Relaxed structures: P42/mnm CrO2(110) on Im-3m W(110)

3 cells of CrO2(110) on 8 of W(110), with [1-10] along [001]; the film is strained by +2.2% and +1.4% in the plane and −2.0% along its normal. The learned potential PET-MAD placed the film on the substrate, for up to three pairs of terminations. DFT then relaxed up to 6 Å on each side of the interface, with the rest of the substrate held and the rest of the film rigid, and the same atoms of each slab alone.

The interface (24 Cr, 48 O and 48 W atoms), relaxed in r2SCAN+rVV10:
120
Lattice="3.6475 5.1584 0 -7.295 5.1584 0 0 0 38.4" pbc="T T F"
W -1.823 1.292 7.098
W 0.913 1.292 7.098
W -5.47 3.871 7.098
W -2.735 3.872 7.098
W 0.001 3.871 7.098
W 2.737 3.871 7.098
W -3.647 6.451 7.098
W -0.911 6.451 7.098
W 0.001 0.001 9.249
W -3.646 2.58 9.249
W -0.911 2.58 9.249
W 1.825 2.581 9.249
W -4.558 5.16 9.249
W -1.823 5.16 9.249
W 0.913 5.16 9.249
W -2.734 7.739 9.249
W -1.824 1.29 11.477
W 0.912 1.29 11.477
W -5.471 3.869 11.477
W -2.736 3.869 11.477
W 0 3.869 11.477
W 2.736 3.869 11.477
W -3.647 6.448 11.477
W -0.912 6.448 11.477
W -3.647 2.58 13.688
W -0.899 2.569 13.725
W 1.822 2.576 13.703
W 0.92 5.15 13.72
W -4.573 5.168 13.725
W -1.825 5.156 13.701
W 3.644 5.154 13.729
W -2.747 7.742 13.72
W -2.73 3.876 15.878
W -0.915 6.442 15.866
W 0.92 1.301 16.004
W 0.031 3.845 15.958
W 2.731 3.861 15.983
W -3.68 6.469 15.958
W 1.809 6.454 15.971
W -1.812 9.015 15.971
W -1.808 5.18 17.886
W 3.636 5.141 17.993
W -0.003 7.732 17.979
W -0.898 2.682 18.32
W 0.849 5.087 18.308
W -4.466 5.205 18.32
W -5.515 7.673 18.314
W -2.782 7.654 18.308
O -1.219 0.885 19.435
O -6.054 4.303 19.435
O -3.621 2.619 19.803
O 1.195 1.691 20.364
O -1.235 3.262 20.408
O -3.808 5.082 20.407
O 0.204 5.339 20.448
O -2.33 7.131 20.446
Cr -1.795 5.201 20.706
O 2.607 3.688 20.763
Cr 0.046 0.067 20.941
Cr 0.686 3.519 20.863
Cr -4.207 6.979 20.863
Cr -2.392 1.774 20.99
Cr -4.826 3.495 20.99
O -1.116 0.96 22.069
O -3.597 2.651 22.123
O -6.019 4.427 22.07
O -1.797 5.195 22.639
O 0.616 3.47 22.694
O -4.229 6.896 22.695
O 2.964 4.195 23.936
Cr -0.591 4.346 23.932
O 0.535 5.908 23.928
Cr -3.002 6.051 23.933
O -1.907 7.635 23.928
Cr -1.176 0.911 23.988
O 0.753 1.068 23.968
Cr -3.617 2.624 24.001
Cr 1.859 2.63 23.962
O -1.685 2.783 23.96
Cr -6.047 4.355 23.989
O -4.113 4.5 23.96
O 0.641 3.487 25.172
O -1.791 5.207 25.172
O -4.223 6.926 25.172
O -1.183 0.908 25.815
O -3.615 2.627 25.815
O -6.046 4.347 25.815
Cr 0.033 0.048 27.021
O 1.137 1.609 27.021
Cr -2.399 1.768 27.021
O -1.295 3.329 27.021
Cr -4.831 3.487 27.021
Cr 0.641 3.487 27.021
O 2.576 3.646 27.021
O -3.727 5.048 27.021
Cr -1.791 5.207 27.021
O 0.145 5.365 27.021
Cr -4.223 6.926 27.021
O -2.287 7.085 27.021
O -1.183 0.908 28.227
O -3.615 2.627 28.227
O -6.046 4.347 28.227
O 0.641 3.487 28.87
O -1.791 5.207 28.87
O -4.223 6.926 28.87
Cr -1.183 0.908 30.075
O 0.753 1.066 30.075
Cr -3.615 2.627 30.075
Cr 1.857 2.628 30.075
O -1.679 2.786 30.075
O 2.96 4.189 30.075
Cr -6.046 4.347 30.075
Cr -0.575 4.347 30.075
O -4.111 4.505 30.075
O 0.529 5.908 30.075
Cr -3.007 6.066 30.075
O -1.903 7.627 30.075
O 0.641 3.487 31.281
O -1.791 5.207 31.281
O -4.223 6.926 31.281

The strained slab of P42/mnm CrO2(110) alone (24 Cr and 48 O atoms), relaxed in r2SCAN+rVV10:
72
Lattice="3.6475 5.1584 0 -7.295 5.1584 0 0 0 25.6" pbc="T T F"
O -1.204 0.867 7.019
O -3.635 2.586 7.018
O -6.067 4.306 7.018
Cr -2.411 1.721 8.023
Cr -4.842 3.44 8.023
Cr -7.274 5.16 8.023
O -1.289 3.329 8.064
O -3.72 5.049 8.064
O 0.094 5.285 8.064
O -6.152 6.768 8.064
O -2.337 7.005 8.064
O -4.769 8.724 8.064
Cr 0.616 3.45 8.3
Cr -1.816 5.169 8.3
Cr -4.248 6.888 8.3
O -1.206 0.869 9.366
O -3.637 2.588 9.366
O -6.069 4.308 9.366
O 0.619 3.447 10.055
O -1.813 5.167 10.055
O -4.245 6.886 10.055
Cr -1.211 0.873 11.21
Cr -3.643 2.592 11.21
O -1.704 2.744 11.24
Cr -6.075 4.312 11.21
O -4.136 4.464 11.24
O 0.507 5.872 11.241
O -6.568 6.183 11.241
O -1.924 7.591 11.241
O -4.356 9.311 11.241
Cr -0.596 4.307 11.3
Cr -3.028 6.026 11.3
Cr -5.46 7.746 11.3
O 0.618 3.448 12.479
O -1.813 5.167 12.479
O -4.245 6.886 12.479
O -1.205 0.868 13.122
O -3.637 2.588 13.122
O -6.069 4.307 13.122
Cr -2.421 1.728 14.327
O -1.317 3.289 14.327
Cr -4.853 3.448 14.327
Cr 0.618 3.448 14.327
O -3.749 5.009 14.327
Cr -7.285 5.167 14.327
Cr -1.813 5.167 14.327
O 0.123 5.325 14.327
O -6.181 6.728 14.327
Cr -4.245 6.886 14.327
O -2.309 7.045 14.327
O -4.741 8.764 14.327
O -1.205 0.868 15.533
O -3.637 2.588 15.533
O -6.069 4.307 15.533
O 0.618 3.448 16.176
O -1.813 5.167 16.176
O -4.245 6.886 16.176
Cr -1.205 0.868 17.381
Cr -3.637 2.588 17.381
O -1.701 2.746 17.381
Cr -6.069 4.307 17.381
Cr -0.597 4.307 17.381
O -4.133 4.466 17.381
O 0.506 5.868 17.381
Cr -3.029 6.027 17.381
O -6.565 6.185 17.381
O -1.925 7.588 17.381
Cr -5.461 7.746 17.381
O -4.357 9.307 17.381
O 0.618 3.448 18.587
O -1.813 5.167 18.587
O -4.245 6.886 18.587
